Relaxed surfaces of Pd6InBiB (F-43m)

Miller indices refer to the conventional cell with roughly a = 8.2 Å. A slab's termination, or an adsorbate's site, needn't be the most stable one. Unless it was free, the lattice is the bulk crystal's, which may come from another functional.

A (111) slab (2 B, 2 Bi, 2 In and 12 Pd atoms), relaxed in RPBE with the first 9 atoms held:
18
Lattice="5.9697 0 0 -2.9848 5.1699 0 0 0 21.79" pbc="T T F"
Bi 0 0 5.638
Pd 2.985 0.034 6.086
Pd 1.522 2.568 6.086
Pd 4.448 2.568 6.086
B 0 3.447 7.214
Pd 0 1.71 8.436
In 2.985 1.723 8.426
Pd -1.504 4.315 8.436
Pd 1.504 4.315 8.436
Pd 1.488 0.859 10.81
Pd 4.481 0.859 10.81
Pd 2.985 3.451 10.81
Bi 0 3.447 10.894
B 2.985 1.723 12.092
Pd 2.985 0.005 13.274
Pd 1.496 2.583 13.274
Pd 4.473 2.583 13.274
In 0 0 13.35

A (111) slab (2 B, 2 Bi, 2 In and 12 Pd atoms), relaxed in RPBE with the first 9 atoms held:
18
Lattice="5.9697 0 0 -2.9848 5.1699 0 0 0 21.79" pbc="T T F"
In 0 0 5.906
Pd -1.491 2.586 5.996
Pd 1.491 2.586 5.996
Pd 0 5.169 5.996
B 2.985 1.723 7.167
Pd 1.481 0.855 8.436
Pd 4.489 0.855 8.436
Bi 0 3.447 8.426
Pd 2.985 3.46 8.436
Pd 0 1.67 10.841
In 2.985 1.723 10.836
Pd -1.538 4.335 10.841
Pd 1.538 4.335 10.841
B 0 3.447 12.026
Pd 2.985 0.03 13.168
Pd 1.518 2.57 13.168
Pd 4.452 2.57 13.168
Bi 0 0 13.642

A (111) slab with H added as an adsorbate (6 B, 6 Bi, 1 H, 6 In and 36 Pd atoms), relaxed in RPBE with the first 27 atoms held:
55
Lattice="0 10.3398 0 -8.9545 5.1699 0 0 0 21.79" pbc="T T F"
Bi 0 0 5.638
Bi -2.985 5.17 5.638
Bi -5.97 10.34 5.638
Pd -4.448 2.568 6.086
Pd -1.522 2.568 6.086
Pd -5.97 5.204 6.086
Pd 0 5.204 6.086
Pd -7.433 7.738 6.086
Pd -4.507 7.738 6.086
Pd -1.463 7.738 6.086
Pd -2.985 10.374 6.086
Pd -7.492 12.908 6.086
B -5.97 3.447 7.214
B 0 3.447 7.214
B -2.985 8.617 7.214
In -2.985 1.723 8.426
Pd 0 1.71 8.436
Pd -7.474 4.315 8.436
Pd -4.466 4.315 8.436
Pd -1.504 4.315 8.436
In -5.97 6.893 8.426
Pd -2.985 6.88 8.436
In 0 6.893 8.426
Pd -7.451 9.485 8.436
Pd -4.489 9.485 8.436
Pd -1.481 9.485 8.436
Pd -5.97 12.05 8.436
Pd -1.475 0.87 10.839
Bi 0 3.447 10.814
Pd -2.969 3.458 10.839
Pd -7.48 6.04 10.839
Pd -4.495 6.042 10.804
Pd -1.494 6.012 10.839
Pd -5.985 8.628 10.839
Pd 0 8.596 10.804
Pd -7.46 11.182 10.839
Pd -4.46 11.212 10.804
Bi -5.97 3.447 10.884
Bi -2.985 8.617 10.884
B -5.966 6.891 12.112
B 0 6.897 12.112
B -2.988 12.061 12.112
Pd -4.46 2.608 13.283
Pd -1.463 2.602 13.294
Pd 0 5.136 13.294
Pd -5.998 5.173 13.283
In -3.013 5.186 13.299
Pd -1.504 7.728 13.283
Pd -7.491 7.772 13.294
Pd -4.495 7.778 13.283
Pd -2.956 10.343 13.283
In 0 10.307 13.299
In -5.941 10.356 13.299
Pd -7.451 12.898 13.283
H 0 3.447 14.179

A (111) slab with H added as an adsorbate (6 B, 6 Bi, 1 H, 6 In and 36 Pd atoms), relaxed in RPBE with the first 27 atoms held:
55
Lattice="0 10.3398 0 -8.9545 5.1699 0 0 0 21.79" pbc="T T F"
In 0 0 5.906
In -2.985 5.17 5.906
In -5.97 10.34 5.906
Pd -4.478 2.586 5.996
Pd -1.491 2.586 5.996
Pd -5.97 5.169 5.996
Pd 0 5.169 5.996
Pd -7.463 7.755 5.996
Pd -4.476 7.755 5.996
Pd -1.494 7.755 5.996
Pd -2.985 10.339 5.996
Pd -7.461 12.925 5.996
B -2.985 1.723 7.167
B -5.97 6.893 7.167
B 0 6.893 7.167
Pd -1.481 0.855 8.436
Bi -5.97 3.447 8.426
Bi 0 3.447 8.426
Pd -2.985 3.46 8.436
Pd -7.474 6.025 8.436
Pd -4.466 6.025 8.436
Pd -1.504 6.025 8.436
Pd -5.97 8.63 8.436
Bi -2.985 8.617 8.426
Pd 0 8.63 8.436
Pd -7.451 11.195 8.436
Pd -4.489 11.195 8.436
In -2.985 1.723 10.801
Pd -0.038 1.704 10.792
Pd -4.442 4.284 10.792
Pd -1.528 4.284 10.792
In -5.97 6.893 10.811
In 0 6.893 10.811
Pd -4.474 9.521 10.792
Pd -1.495 9.521 10.792
Pd -5.931 12.044 10.792
Pd -7.579 4.376 10.972
Pd -2.985 6.759 10.972
Pd -7.346 9.545 10.972
B -5.976 3.45 12.036
B -8.948 8.62 12.036
B -2.985 8.609 12.036
Pd -5.809 5.212 13.141
Pd -0.16 5.212 13.141
Pd -7.506 7.595 13.141
Pd -4.594 7.873 13.141
Pd -1.376 7.873 13.141
Pd -7.418 12.765 13.141
Pd -4.418 2.551 13.159
Pd -1.551 2.551 13.159
Pd -2.985 10.408 13.159
Bi -8.849 5.109 13.657
Bi -2.985 5.292 13.657
Bi -6.075 10.279 13.657
H -2.985 1.723 14.078

A (111) slab with S added as an adsorbate (6 B, 6 Bi, 6 In, 36 Pd and 1 S atoms), relaxed in RPBE with the first 27 atoms held:
55
Lattice="0 10.3398 0 -8.9545 5.1699 0 0 0 21.79" pbc="T T F"
Bi 0 0 5.638
Bi -2.985 5.17 5.638
Bi -5.97 10.34 5.638
Pd -4.448 2.568 6.086
Pd -1.522 2.568 6.086
Pd -5.97 5.204 6.086
Pd 0 5.204 6.086
Pd -7.433 7.738 6.086
Pd -4.507 7.738 6.086
Pd -1.463 7.738 6.086
Pd -2.985 10.374 6.086
Pd -7.492 12.908 6.086
B -5.97 3.447 7.214
B 0 3.447 7.214
B -2.985 8.617 7.214
In -2.985 1.723 8.426
Pd 0 1.71 8.436
Pd -7.474 4.315 8.436
Pd -4.466 4.315 8.436
Pd -1.504 4.315 8.436
In -5.97 6.893 8.426
Pd -2.985 6.88 8.436
In 0 6.893 8.426
Pd -7.451 9.485 8.436
Pd -4.489 9.485 8.436
Pd -1.481 9.485 8.436
Pd -5.97 12.05 8.436
Pd -1.49 0.873 10.836
Pd -2.975 3.449 10.835
Bi -0.005 3.45 10.828
Pd -7.475 6.045 10.836
Pd -4.483 6.035 10.797
Pd -1.49 6.022 10.835
Pd -5.987 8.621 10.836
Pd -0.001 8.617 10.798
Pd -7.471 11.193 10.836
Pd -4.478 11.203 10.798
Bi -5.973 3.45 10.882
Bi -2.989 8.618 10.882
B -5.95 6.882 12.098
B -0.004 6.925 12.099
B -3.015 12.051 12.099
Pd -4.467 2.603 13.285
Pd -1.492 2.612 13.287
Pd -6.002 5.181 13.286
In -3.044 5.204 13.278
Pd -0.024 5.156 13.287
Pd -1.503 7.737 13.285
Pd -7.491 7.771 13.275
Pd -4.503 7.777 13.286
In -0.005 10.285 13.281
In -5.925 10.371 13.281
Pd -2.96 10.35 13.288
Pd -7.459 12.898 13.288
S 0 3.447 14.996

A (111) slab with S added as an adsorbate (6 B, 6 Bi, 6 In, 36 Pd and 1 S atoms), relaxed in RPBE with the first 27 atoms held:
55
Lattice="0 10.3398 0 -8.9545 5.1699 0 0 0 21.79" pbc="T T F"
In 0 0 5.906
In -2.985 5.17 5.906
In -5.97 10.34 5.906
Pd -4.478 2.586 5.996
Pd -1.491 2.586 5.996
Pd -5.97 5.169 5.996
Pd 0 5.169 5.996
Pd -7.463 7.755 5.996
Pd -4.476 7.755 5.996
Pd -1.494 7.755 5.996
Pd -2.985 10.339 5.996
Pd -7.461 12.925 5.996
B -2.985 1.723 7.167
B -5.97 6.893 7.167
B 0 6.893 7.167
Pd -1.481 0.855 8.436
Bi -5.97 3.447 8.426
Bi 0 3.447 8.426
Pd -2.985 3.46 8.436
Pd -7.474 6.025 8.436
Pd -4.466 6.025 8.436
Pd -1.504 6.025 8.436
Pd -5.97 8.63 8.436
Bi -2.985 8.617 8.426
Pd 0 8.63 8.436
Pd -7.451 11.195 8.436
Pd -4.489 11.195 8.436
In -2.985 1.723 10.791
Pd -0.041 1.711 10.801
Pd -4.446 4.279 10.801
Pd -1.524 4.279 10.801
In -5.97 6.893 10.809
In 0 6.893 10.809
Pd -4.468 9.52 10.801
Pd -1.502 9.52 10.801
Pd -5.929 12.051 10.801
Pd -7.592 4.383 10.96
Pd -2.985 6.743 10.96
Pd -7.332 9.553 10.96
B -6.002 3.465 12.03
B -8.922 8.635 12.03
B -2.985 8.579 12.03
Pd -4.439 2.563 13.148
Pd -1.531 2.563 13.148
Pd -5.836 5.225 13.141
Pd -0.133 5.225 13.141
Pd -7.481 7.612 13.141
Pd -4.592 7.843 13.141
Pd -1.378 7.843 13.141
Pd -2.985 10.384 13.148
Pd -7.444 12.782 13.141
Bi -8.843 5.105 13.66
Bi -2.985 5.299 13.66
Bi -6.081 10.275 13.66
S -2.985 1.723 14.875
